Relaxed point defects in Sr2NdBiO6 (P21/c)

Each is one defect in a periodic cell, named by the atoms that it adds and removes. Nearby atoms may have rearranged, and its site needn't be the most stable one. Unless it was free, the lattice is the bulk crystal's, which may come from another functional.

O in place of one Sr atom (Bi8Nd8O49Sr15, charge -4), relaxed in r2SCAN:
80
Lattice="-11.9234 0 -0.0091 -5.9253 6.133 8.5231 5.9253 6.133 -8.5231" pbc="T T T"
Sr -3.06 5.698 -6.491
Sr 2.835 5.807 -6.371
O -0.626 6.323 -6.332
O -6.662 6.36 -6.319
O -4.891 4.365 -4.768
O -4.16 7.149 -4.779
O 1.565 7.366 -4.839
O 1.146 4.413 -4.737
Bi -5.969 6.145 -4.303
Bi -0.041 6.127 -4.298
Nd -3.091 9.118 -4.324
Nd -8.923 3.072 -4.209
O -6.727 8.097 -4.137
O -1.766 4.933 -3.957
O -7.587 4.891 -3.91
Nd -8.96 8.96 -3.904
O -1.166 7.883 -3.83
O 0.297 5.833 -2.276
O -5.288 5.929 -2.296
Sr -0.317 9.592 -2.197
Sr -0.1 3.294 -2.122
Sr -6.061 3.428 -2.107
Sr -2.825 6.381 -2.124
Sr -6.068 9.384 -2.082
O -9.6 2.692 -2.014
O -3.606 2.798 -2.022
O -3.564 8.902 -2.018
O -9.925 9.885 -2.012
O -8.206 8.016 -1.918
O -7.204 1.86 -0.471
O -1.821 4.752 -0.464
O -1.242 8.018 -0.451
O -1.88 10.892 -0.514
O -7.827 10.99 -0.463
O -1.304 1.873 -0.413
O -7.759 4.687 -0.402
Nd -6.138 6.271 -0.153
Bi -8.884 9.114 -0.212
Nd -11.818 6.132 -0.066
Bi -8.932 3.004 -0.021
Bi -3.013 3.062 0.021
Bi -2.982 9.132 0.037
Nd -11.911 12.185 0.044
O -6.773 8.407 0.09
O -10.639 4.187 0.421
O -4.718 4.277 0.371
O -4.007 7.327 0.435
O -10.05 1.265 0.456
O -4.1 1.292 0.454
O -10.605 10.392 0.549
O -4.58 10.416 0.53
O -10.079 7.491 0.553
O -8.317 3.237 2.009
O -8.442 9.384 1.986
O -2.324 9.402 2.034
Sr -11.993 2.779 2.093
Sr -5.826 2.785 2.115
O -2.494 3.258 2.066
Sr -9.019 5.774 2.102
Sr -11.771 8.87 2.089
Sr -3.098 5.718 2.172
O -12.557 6.332 2.215
O -6.571 6.328 2.198
Sr -5.948 8.928 2.218
O -10.765 4.404 3.622
O -4.834 4.393 3.799
O -10.218 7.255 3.796
O -4.241 7.295 3.818
Bi -11.922 6.078 4.238
Bi -5.982 6.126 4.2
Nd -8.974 9.182 4.199
O -7.722 4.947 4.624
O -7.063 7.917 4.632
O -13.604 4.888 4.687
O -12.981 7.839 4.774
O -11.201 5.763 6.226
O -5.623 6.081 6.27
Sr -14.998 6.176 6.358
Sr -8.782 6.432 6.388
Nd -11.887 6.096 8.46

O in place of one Sr atom (Bi8Nd8O49Sr15, charge -3, atomic moments summing to 0.9 μB), relaxed in r2SCAN:
80
Lattice="-11.9234 0 -0.0091 -5.9253 6.133 8.5231 5.9253 6.133 -8.5231" pbc="T T T"
Sr -3.062 5.751 -6.435
Sr 2.848 5.797 -6.378
O -6.638 6.329 -6.323
O -0.639 6.338 -6.333
O 1.562 7.361 -4.874
O 1.113 4.396 -4.753
O -4.201 7.192 -4.77
O -4.864 4.368 -4.743
Bi -5.976 6.137 -4.295
Bi -0.041 6.128 -4.305
Nd -3.084 9.133 -4.308
Nd -8.953 3.077 -4.213
O -6.796 8.061 -4.102
Nd -8.99 9.03 -4.077
O -7.584 4.868 -3.925
O -1.771 4.95 -3.933
O -1.173 7.88 -3.838
O -5.317 5.931 -2.281
O 0.319 5.862 -2.282
Sr -0.32 9.543 -2.197
Sr -0.096 3.332 -2.121
Sr -6.068 3.406 -2.137
Sr -2.837 6.382 -2.126
Sr -6.109 9.397 -2.1
O -9.605 2.689 -2.014
O -3.601 2.804 -2.014
O -8.482 8.223 -1.961
O -3.586 8.905 -2.014
O -9.886 9.836 -2.045
O -7.219 1.843 -0.484
O -1.813 4.761 -0.463
O -1.263 8.003 -0.457
O -1.871 10.885 -0.519
O -7.814 10.96 -0.465
O -1.281 1.862 -0.436
O -7.737 4.671 -0.405
Nd -11.806 6.144 -0.068
Nd -6.064 6.175 -0.089
Bi -8.89 9.157 -0.064
Bi -8.936 3.007 -0.024
Bi -2.983 3.051 0.014
O -6.895 8.278 -0.002
Bi -2.989 9.136 0.026
Nd -11.905 12.197 0.023
O -4.076 1.281 0.443
O -10.631 4.201 0.422
O -4.681 4.255 0.4
O -10.053 1.272 0.469
O -4.034 7.352 0.467
O -4.615 10.39 0.501
O -10.078 7.528 0.596
O -10.579 10.391 0.567
O -8.336 3.236 2.01
O -2.434 3.259 2.049
O -8.357 9.437 2.025
O -2.352 9.404 2.027
Sr -11.929 2.746 2.109
Sr -5.864 2.772 2.096
Sr -9.018 5.775 2.114
Sr -11.813 8.891 2.139
Sr -5.91 8.888 2.148
Sr -3.056 5.746 2.157
O -6.581 6.332 2.226
O -12.529 6.364 2.21
O -10.768 4.405 3.638
O -4.826 4.386 3.74
O -10.204 7.264 3.819
O -4.234 7.283 3.817
Bi -11.915 6.089 4.233
Bi -5.96 6.112 4.216
Nd -8.946 9.181 4.227
O -13.603 4.903 4.658
O -7.695 4.934 4.651
O -7.052 7.885 4.694
O -13 7.839 4.761
O -11.228 5.765 6.229
O -5.511 5.969 6.267
Sr -14.917 6.233 6.354
Sr -8.802 6.426 6.384
Nd -11.879 6.103 8.471
